Relaxed structures from a DFT study of these cases:
- a 2-atom Sb cluster on monolayer WS2
- a single Sb adatom on monolayer WS2
- a 3-atom Sb cluster on monolayer WS2
- a 4-atom Sb cluster on monolayer WS2
- a 5-atom Sb cluster on monolayer WS2
- a 6-atom Sb cluster on monolayer WS2

They can include metastable forms and reference structures, such as a clean host or a free molecule. Learned potentials proposed many of the starting structures, and made any amorphous part.

A slab (S32Sb5W16, net moment 1 μB), relaxed in PBEsol:
53
Lattice="12.5852 0 0 6.2926 10.8991 0 0 0 21.4378" pbc="T T F"
S 1.569 0.909 1.967
S 4.718 0.914 1.965
S 7.867 0.913 1.969
S 11.013 0.908 1.968
S 3.149 3.635 1.973
S 6.295 3.631 1.976
S 9.436 3.629 1.969
S 12.585 3.634 1.969
S 4.719 6.354 1.973
S 7.861 6.357 1.965
S 11.015 6.36 1.964
S 14.161 6.357 1.971
S 6.29 9.085 1.967
S 9.44 9.082 1.964
S 12.585 9.079 1.964
S 15.73 9.081 1.969
W 0 0 3.536
W 3.146 -0.001 3.53
W 9.439 0.001 3.535
W 1.573 2.725 3.535
W 4.72 2.723 3.541
W 7.87 2.722 3.546
W 11.011 2.724 3.536
W 3.146 5.45 3.542
W 6.294 5.45 3.54
W 9.439 5.452 3.525
W 12.584 5.451 3.535
W 4.719 8.174 3.536
W 7.866 8.175 3.53
W 11.012 8.174 3.534
W 14.156 8.175 3.536
W 12.583 10.898 3.526
S 1.577 0.908 5.101
S 4.719 0.902 5.101
S 7.868 0.901 5.106
S 11.003 0.913 5.107
S 3.145 3.631 5.106
S 6.293 3.633 5.11
S 9.445 3.635 5.107
S 12.585 3.634 5.105
S 4.721 6.36 5.106
S 7.871 6.36 5.101
S 11.009 6.357 5.1
S 14.154 6.36 5.104
S 6.295 9.08 5.101
S 9.438 9.084 5.098
S 12.583 9.085 5.1
S 15.731 9.083 5.105
Sb 9.187 1.961 7.935
Sb 6.414 10.835 8.27
Sb 11.829 2.619 8.724
Sb 16.238 10.245 8.723
Sb 11.551 0.601 10.752

A slab (S32Sb5W16, net moment 1 μB), relaxed in rev-vdW-DF2:
53
Lattice="12.6932 0 0 6.3466 10.9926 0 0 0 21.6218" pbc="T T F"
S 1.584 0.918 1.988
S 4.761 0.919 1.988
S 7.933 0.919 1.989
S 11.107 0.916 1.987
S 3.175 3.666 1.995
S 6.349 3.663 1.997
S 9.518 3.662 1.99
S 12.694 3.665 1.991
S 4.76 6.411 1.995
S 7.931 6.411 1.988
S 11.107 6.413 1.988
S 14.282 6.412 1.993
S 6.344 9.162 1.988
S 9.521 9.16 1.986
S 12.694 9.159 1.988
S 15.866 9.159 1.991
W 0 0 3.564
W 3.174 -0.001 3.56
W 9.52 0.001 3.564
W 1.587 2.749 3.567
W 4.761 2.747 3.57
W 7.937 2.746 3.573
W 11.105 2.748 3.565
W 3.173 5.497 3.572
W 6.348 5.496 3.57
W 9.52 5.498 3.56
W 12.692 5.497 3.566
W 4.76 8.244 3.567
W 7.934 8.245 3.561
W 11.106 8.245 3.563
W 14.278 8.245 3.567
W 12.692 10.991 3.56
S 1.59 0.916 5.137
S 4.759 0.912 5.142
S 7.935 0.911 5.143
S 11.101 0.919 5.141
S 3.173 3.663 5.146
S 6.348 3.664 5.148
S 9.525 3.665 5.144
S 12.692 3.666 5.142
S 4.761 6.413 5.146
S 7.936 6.415 5.141
S 11.105 6.413 5.141
S 14.277 6.413 5.144
S 6.349 9.158 5.138
S 9.519 9.161 5.138
S 12.691 9.161 5.141
S 15.865 9.162 5.143
Sb 9.27 1.975 8.111
Sb 6.501 10.909 8.374
Sb 11.963 2.627 8.83
Sb 16.407 10.312 8.83
Sb 11.689 0.583 10.877

A slab (S32Sb6W16), relaxed in r2SCAN+rVV10:
54
Lattice="12.6804 0 0 6.3402 10.9816 0 0 0 21.6" pbc="T T F"
S 1.586 0.917 1.999
S 4.754 0.915 2
S 7.925 0.918 1.998
S 11.097 0.919 1.999
S 3.17 3.662 2.005
S 6.342 3.66 2.002
S 9.51 3.66 2.008
S 12.68 3.663 2.007
S 4.756 6.404 1.999
S 7.928 6.404 2.002
S 11.096 6.404 2.006
S 14.266 6.405 2.005
S 12.68 9.15 1.999
S 15.851 9.15 1.994
S 6.342 9.152 1.997
S 9.512 9.152 2
W 3.167 -0.001 3.561
W 1.584 2.745 3.564
W 4.754 2.744 3.564
W 7.922 2.744 3.566
W 11.094 2.744 3.567
W 3.17 5.492 3.565
W 6.339 5.492 3.561
W 9.509 5.49 3.567
W 12.68 5.491 3.568
W 4.756 8.236 3.556
W 7.924 8.236 3.56
W 11.095 8.235 3.563
W 14.265 8.237 3.561
W 6.338 10.98 3.558
W 12.679 10.979 3.559
W 15.851 10.979 3.555
S 1.582 0.914 5.119
S 4.756 0.912 5.122
S 7.926 0.907 5.116
S 11.095 0.911 5.125
S 3.171 3.662 5.127
S 6.338 3.665 5.123
S 9.51 3.659 5.131
S 12.682 3.66 5.13
S 4.757 6.41 5.124
S 7.924 6.409 5.125
S 11.095 6.408 5.129
S 14.268 6.41 5.128
S 6.341 9.152 5.122
S 9.51 9.152 5.122
S 12.682 9.152 5.126
S 15.854 9.153 5.113
Sb 6.514 1.706 8.191
Sb 3.102 0.083 8.419
Sb 14.846 9.467 8.486
Sb 9.237 0.972 9.095
Sb 3.826 2.564 9.074
Sb 12.161 10.361 9.329

A slab (S32Sb6W16), relaxed in r2SCAN+rVV10:
54
Lattice="12.6804 0 0 6.3402 10.9816 0 0 0 21.6" pbc="T T F"
S 1.586 0.916 1.993
S 4.756 0.912 2
S 7.926 0.914 2.003
S 11.093 0.916 1.998
S 3.171 3.662 1.994
S 6.341 3.659 1.998
S 9.51 3.662 2.002
S 12.678 3.664 1.997
S 4.757 6.406 1.998
S 7.925 6.404 2.002
S 11.094 6.406 2.005
S 14.263 6.408 2.001
S 6.342 9.152 1.995
S 9.512 9.15 2
S 12.681 9.151 2.004
S 15.851 9.151 2.002
W 3.168 0 3.561
W 6.34 -0.001 3.566
W 9.512 0 3.564
W 12.681 0.004 3.556
W 4.754 2.744 3.559
W 7.926 2.745 3.564
W 11.097 2.746 3.561
W 14.265 2.748 3.554
W 3.169 5.49 3.559
W 6.34 5.487 3.564
W 9.509 5.49 3.568
W 12.68 5.491 3.565
W 4.759 8.237 3.56
W 7.925 8.238 3.56
W 11.096 8.236 3.566
W 14.267 8.235 3.566
S 1.583 0.92 5.114
S 4.752 0.916 5.128
S 7.927 0.915 5.129
S 11.098 0.916 5.127
S 3.169 3.66 5.123
S 6.337 3.655 5.122
S 9.512 3.658 5.128
S 12.682 3.659 5.126
S 4.753 6.405 5.121
S 7.922 6.407 5.128
S 11.095 6.406 5.131
S 14.267 6.404 5.128
S 15.855 9.15 5.128
S 6.345 9.157 5.12
S 9.509 9.151 5.127
S 12.682 9.151 5.13
Sb 5.386 8.074 8.2
Sb 7.66 5.061 8.365
Sb 8.154 10.626 8.392
Sb 5.073 5.234 8.972
Sb 18.268 10.897 9.044
Sb 7.81 7.849 9.323

A slab (S32Sb6W16), relaxed in r2SCAN+rVV10:
54
Lattice="12.6804 0 0 6.3402 10.9816 0 0 0 21.6" pbc="T T F"
S 1.585 0.918 1.997
S 4.754 0.917 1.999
S 7.924 0.917 1.996
S 11.096 0.919 1.997
S 3.17 3.659 2.003
S 6.339 3.658 2.001
S 9.51 3.66 2.006
S 12.68 3.661 2.006
S 4.754 6.404 1.995
S 7.929 6.406 1.999
S 11.095 6.403 2.004
S 14.263 6.404 2.002
S 12.679 9.15 1.997
S 6.343 9.152 1.994
S 9.512 9.151 1.998
S 15.85 9.151 1.992
W -0.001 -0.001 3.558
W 3.169 0 3.56
W 9.512 -0.001 3.556
W 1.585 2.746 3.566
W 4.755 2.745 3.568
W 7.923 2.744 3.566
W 11.095 2.744 3.568
W 3.171 5.492 3.562
W 6.341 5.494 3.558
W 9.51 5.491 3.568
W 12.681 5.491 3.569
W 4.758 8.236 3.555
W 7.926 8.237 3.561
W 11.096 8.236 3.563
W 14.266 8.237 3.56
W 12.681 10.98 3.559
S 1.582 0.912 5.122
S 4.756 0.909 5.126
S 7.925 0.907 5.12
S 11.095 0.911 5.127
S 3.17 3.664 5.13
S 6.339 3.668 5.124
S 9.508 3.658 5.133
S 12.681 3.659 5.133
S 4.756 6.409 5.124
S 7.923 6.408 5.126
S 11.095 6.408 5.13
S 14.268 6.409 5.129
S 6.34 9.152 5.124
S 9.51 9.152 5.125
S 12.68 9.152 5.128
S 15.854 9.152 5.113
Sb 6.571 1.76 8.187
Sb 3.159 0.135 8.394
Sb 14.908 9.518 8.459
Sb 9.301 1.022 9.062
Sb 3.887 2.611 9.073
Sb 12.218 10.405 9.306

A slab (S32Sb6W16), relaxed in r2SCAN+rVV10:
54
Lattice="12.6804 0 0 6.3402 10.9816 0 0 0 21.6" pbc="T T F"
S 1.586 0.915 2.004
S 4.754 0.915 2.004
S 7.926 0.914 2.001
S 11.096 0.915 2.002
S 3.17 3.659 2.003
S 6.339 3.659 1.999
S 9.51 3.66 1.994
S 12.682 3.66 2
S 4.754 6.404 1.999
S 7.923 6.407 1.996
S 11.097 6.407 1.997
S 14.266 6.405 2
S 6.341 9.153 1.998
S 9.51 9.154 2.001
S 12.68 9.152 1.998
S 15.851 9.151 1.996
W 3.17 0 3.568
W 1.584 2.745 3.566
W 4.756 2.745 3.566
W 7.926 2.748 3.56
W 11.094 2.749 3.56
W 3.17 5.491 3.564
W 6.341 5.49 3.561
W 9.51 5.492 3.556
W 12.68 5.491 3.562
W 4.756 8.236 3.559
W 7.926 8.236 3.561
W 11.095 8.236 3.561
W 14.265 8.236 3.56
W 6.341 10.98 3.565
W 12.68 10.98 3.564
W 15.851 10.979 3.564
S 1.583 0.915 5.131
S 4.757 0.914 5.131
S 7.926 0.915 5.125
S 11.095 0.918 5.126
S 3.17 3.661 5.128
S 6.342 3.661 5.125
S 9.509 3.667 5.119
S 12.678 3.661 5.127
S 4.756 6.407 5.125
S 7.927 6.404 5.124
S 11.094 6.406 5.123
S 14.265 6.407 5.127
S 6.34 9.149 5.125
S 9.511 9.149 5.127
S 12.68 9.149 5.125
S 15.852 9.146 5.12
Sb 7.939 2.236 8.505
Sb 10.786 2.445 8.5
Sb 14.501 10.33 8.494
Sb 17.347 10.539 8.502
Sb 9.367 2.332 10.989
Sb 15.917 10.439 10.985

A slab (S32Sb6W16), relaxed in r2SCAN+rVV10:
54
Lattice="12.6804 0 0 6.3402 10.9816 0 0 0 21.6" pbc="T T F"
S 1.586 0.918 2.001
S 4.755 0.917 2.002
S 7.925 0.917 1.999
S 11.095 0.917 1.999
S 3.17 3.659 2.007
S 6.341 3.659 2.005
S 9.51 3.661 2.001
S 12.682 3.661 2.003
S 4.755 6.4 2
S 7.925 6.406 2.001
S 11.097 6.407 2.001
S 14.267 6.406 2.003
S 6.343 9.152 1.994
S 9.512 9.152 2
S 12.681 9.151 2.001
S 15.848 9.152 1.996
W 0 0 3.559
W 3.169 -0.001 3.562
W 6.339 -0.001 3.561
W 9.508 0 3.559
W 1.583 2.743 3.568
W 4.754 2.745 3.567
W 7.925 2.744 3.565
W 11.094 2.746 3.562
W 3.169 5.49 3.566
W 6.34 5.49 3.565
W 9.509 5.492 3.561
W 12.68 5.492 3.563
W 4.755 8.234 3.552
W 7.925 8.236 3.56
W 11.095 8.236 3.564
W 14.265 8.236 3.563
S 1.584 0.91 5.125
S 4.756 0.913 5.125
S 7.925 0.911 5.123
S 11.095 0.914 5.123
S 3.17 3.66 5.13
S 6.342 3.66 5.129
S 9.512 3.664 5.123
S 12.678 3.663 5.126
S 4.756 6.41 5.124
S 7.926 6.408 5.125
S 11.095 6.407 5.125
S 14.266 6.408 5.127
S 6.336 9.15 5.114
S 9.509 9.152 5.125
S 12.682 9.153 5.126
S 15.857 9.15 5.116
Sb 12.488 1.764 8.442
Sb 9.584 1.87 8.416
Sb 6.042 9.902 8.68
Sb 15.817 10.007 8.651
Sb 12.403 0.548 11.037
Sb 9.521 0.653 11.009

A slab (S32Sb6W16), relaxed in PBEsol:
54
Lattice="12.5852 0 0 6.2926 10.8991 0 0 0 21.4378" pbc="T T F"
S 1.576 0.908 1.961
S 4.719 0.904 1.968
S 7.866 0.908 1.97
S 11.008 0.909 1.965
S 3.149 3.635 1.963
S 6.294 3.634 1.968
S 9.437 3.637 1.97
S 12.583 3.638 1.963
S 4.724 6.36 1.97
S 7.864 6.354 1.976
S 11.008 6.356 1.973
S 14.156 6.359 1.967
S 6.294 9.082 1.967
S 9.439 9.082 1.97
S 12.586 9.082 1.97
S 15.735 9.081 1.97
W 3.144 -0.001 3.536
W 6.293 -0.001 3.537
W 9.441 -0.001 3.535
W 12.585 0.005 3.529
W 4.718 2.723 3.531
W 7.866 2.724 3.537
W 11.014 2.725 3.531
W 14.158 2.728 3.526
W 6.291 5.445 3.542
W 9.437 5.448 3.544
W 12.584 5.45 3.537
W 15.731 5.451 3.531
W 4.725 8.176 3.536
W 7.864 8.176 3.536
W 11.013 8.174 3.537
W 14.16 8.173 3.535
S 1.57 0.911 5.094
S 4.718 0.909 5.103
S 7.867 0.907 5.103
S 11.014 0.91 5.104
S 3.144 3.634 5.098
S 6.29 3.626 5.103
S 9.442 3.628 5.106
S 12.586 3.631 5.1
S 4.715 6.359 5.106
S 7.861 6.355 5.113
S 11.014 6.359 5.106
S 14.159 6.357 5.102
S 6.298 9.091 5.106
S 9.439 9.082 5.107
S 12.587 9.082 5.103
S 15.734 9.081 5.105
Sb 5.357 8.072 8.011
Sb 7.657 5.098 8.11
Sb 8.092 10.632 8.179
Sb 5.093 5.235 8.762
Sb 18.138 10.867 8.904
Sb 7.79 7.861 9.11

A slab (S32Sb6W16), relaxed in rev-vdW-DF2:
54
Lattice="12.6932 0 0 6.3466 10.9926 0 0 0 21.6218" pbc="T T F"
S 1.59 0.918 1.982
S 4.76 0.912 1.991
S 7.933 0.915 1.993
S 11.102 0.918 1.986
S 3.175 3.666 1.985
S 6.348 3.663 1.988
S 9.519 3.666 1.992
S 12.691 3.669 1.988
S 4.762 6.415 1.989
S 7.932 6.411 1.994
S 11.104 6.412 1.996
S 14.277 6.414 1.992
S 6.347 9.159 1.985
S 9.521 9.158 1.992
S 12.693 9.16 1.996
S 15.869 9.159 1.993
W 3.171 -0.001 3.565
W 6.346 0 3.57
W 9.522 0 3.566
W 12.693 0.005 3.555
W 4.758 2.746 3.562
W 7.934 2.747 3.567
W 11.109 2.748 3.563
W 14.279 2.752 3.557
W 6.345 5.492 3.568
W 9.518 5.495 3.572
W 12.692 5.497 3.57
W 15.865 5.496 3.562
W 4.764 8.246 3.566
W 7.932 8.247 3.565
W 11.107 8.244 3.57
W 14.281 8.243 3.569
S 1.583 0.92 5.129
S 4.757 0.917 5.144
S 7.935 0.916 5.146
S 11.11 0.916 5.142
S 3.172 3.665 5.14
S 6.343 3.657 5.138
S 9.523 3.661 5.145
S 12.694 3.663 5.142
S 4.757 6.41 5.139
S 7.929 6.41 5.146
S 11.106 6.412 5.149
S 14.282 6.411 5.145
S 6.351 9.171 5.138
S 9.519 9.161 5.146
S 12.695 9.161 5.146
S 15.869 9.16 5.145
Sb 5.4 8.131 8.15
Sb 7.716 5.108 8.282
Sb 8.169 10.729 8.333
Sb 5.118 5.247 8.882
Sb 18.288 10.984 9.001
Sb 7.848 7.918 9.273

A slab (S32Sb6W16), relaxed in PBEsol:
54
Lattice="12.5852 0 0 6.2926 10.8991 0 0 0 21.4378" pbc="T T F"
S 1.572 0.908 1.972
S 4.72 0.908 1.972
S 7.868 0.906 1.975
S 11.01 0.907 1.975
S 3.146 3.631 1.97
S 6.293 3.631 1.968
S 9.438 3.632 1.964
S 12.585 3.632 1.968
S 4.719 6.357 1.967
S 7.864 6.359 1.964
S 11.014 6.359 1.965
S 14.159 6.358 1.967
S 6.292 9.085 1.967
S 9.439 9.085 1.967
S 12.586 9.085 1.968
S 15.732 9.085 1.969
W 3.146 0 3.538
W 1.572 2.725 3.538
W 4.72 2.725 3.537
W 7.867 2.727 3.535
W 11.01 2.728 3.535
W 3.146 5.449 3.534
W 6.293 5.449 3.533
W 12.584 5.449 3.534
W 9.439 5.451 3.529
W 4.72 8.174 3.533
W 7.866 8.175 3.532
W 11.012 8.175 3.532
W 14.158 8.174 3.534
W 6.293 10.898 3.539
W 12.585 10.898 3.539
W 15.732 10.896 3.544
S 1.573 0.908 5.106
S 4.719 0.908 5.106
S 7.864 0.909 5.109
S 11.013 0.911 5.109
S 3.146 3.634 5.103
S 6.295 3.634 5.103
S 9.438 3.639 5.1
S 12.582 3.634 5.104
S 4.721 6.357 5.1
S 7.867 6.358 5.098
S 11.01 6.358 5.098
S 14.158 6.358 5.101
S 6.293 9.08 5.103
S 9.439 9.08 5.101
S 12.585 9.08 5.103
S 15.732 9.076 5.102
Sb 7.874 2.181 8.403
Sb 10.715 2.368 8.394
Sb 14.365 10.202 8.388
Sb 17.206 10.39 8.395
Sb 9.303 2.264 10.886
Sb 15.78 10.299 10.879

A slab (S32Sb6W16), relaxed in rev-vdW-DF2:
54
Lattice="12.6932 0 0 6.3466 10.9926 0 0 0 21.6218" pbc="T T F"
S 1.588 0.916 1.995
S 4.759 0.916 1.995
S 7.933 0.915 1.993
S 11.107 0.916 1.993
S 3.173 3.663 1.995
S 6.346 3.662 1.99
S 9.52 3.662 1.984
S 12.694 3.663 1.991
S 4.758 6.411 1.99
S 7.931 6.415 1.987
S 11.11 6.414 1.987
S 14.281 6.412 1.991
S 6.348 9.162 1.989
S 9.519 9.164 1.992
S 12.694 9.162 1.99
S 15.866 9.16 1.988
W 3.173 0 3.572
W 1.586 2.748 3.569
W 4.761 2.748 3.569
W 7.934 2.751 3.564
W 11.105 2.752 3.564
W 3.173 5.496 3.568
W 6.347 5.496 3.563
W 9.52 5.498 3.557
W 12.693 5.496 3.565
W 4.761 8.244 3.563
W 7.934 8.245 3.565
W 11.106 8.245 3.564
W 14.279 8.244 3.565
W 6.347 10.991 3.568
W 12.692 10.991 3.568
W 15.867 10.989 3.567
S 1.585 0.916 5.147
S 4.762 0.916 5.147
S 7.934 0.916 5.141
S 11.106 0.917 5.141
S 3.173 3.665 5.145
S 6.349 3.666 5.142
S 9.519 3.672 5.135
S 12.691 3.665 5.143
S 4.762 6.412 5.141
S 7.935 6.41 5.138
S 11.104 6.412 5.139
S 14.279 6.413 5.143
S 6.346 9.158 5.142
S 9.521 9.158 5.143
S 12.692 9.158 5.142
S 15.868 9.155 5.137
Sb 7.934 2.201 8.482
Sb 10.806 2.394 8.474
Sb 14.483 10.281 8.461
Sb 17.355 10.474 8.468
Sb 9.378 2.281 10.986
Sb 15.913 10.377 10.975
